Relaxed crystal structures

Li2FeCoAs2 (P-4m2), relaxed in r2SCAN:
{"group": "P-4m2", "cell": {"a": 3.772, "c": 6.333}, "sites": [["Fe", "1a", 0, 0, 0], ["Co", "1b", 0.5, 0.5, 0], ["As", "2g", 0, 0.5, 0.2376], ["Li", "2g", 0, 0.5, 0.6588]]}

Na4Fe3NiAs4 (P-42m), relaxed in r2SCAN:
{"group": "P-42m", "cell": {"a": 5.632, "c": 6.982}, "sites": [["Ni", "1a", 0, 0, 0], ["Fe", "1d", 0.5, 0.5, 0], ["Fe", "2e", 0.5, 0, 0], ["As", "4n", 0.2484, 0.2484, 0.2046], ["Na", "4n", 0.2485, 0.2485, 0.6485]]}

Na3Fe2CoAs3 (Pmmn), relaxed in r2SCAN:
{"group": "Pmmn", "origin": 2, "cell": {"a": 12.06, "b": 4.005, "c": 6.945}, "sites": [["Co", "2b", 0.75, 0.25, 1.0063], ["Fe", "4f", 0.0842, 0.25, 0.0016], ["As", "2a", 0.25, 0.25, 0.2053], ["As", "4f", 0.5835, 0.25, 0.2049], ["Na", "2a", 0.25, 0.25, 0.6474], ["Na", "4f", 0.5862, 0.25, 0.6499]]}

Na3Fe2RhAs3 (Pmmn), relaxed in r2SCAN:
{"group": "Pmmn", "origin": 2, "cell": {"a": 11.953, "b": 4.004, "c": 7.026}, "sites": [["Rh", "2b", 0.75, 0.25, 0.9963], ["Fe", "4f", 0.0858, 0.25, 0.0066], ["As", "2a", 0.25, 0.25, 0.2075], ["As", "4f", 0.5796, 0.25, 0.2055], ["Na", "2a", 0.25, 0.25, 0.657], ["Na", "4f", 0.5841, 0.25, 0.6459]]}
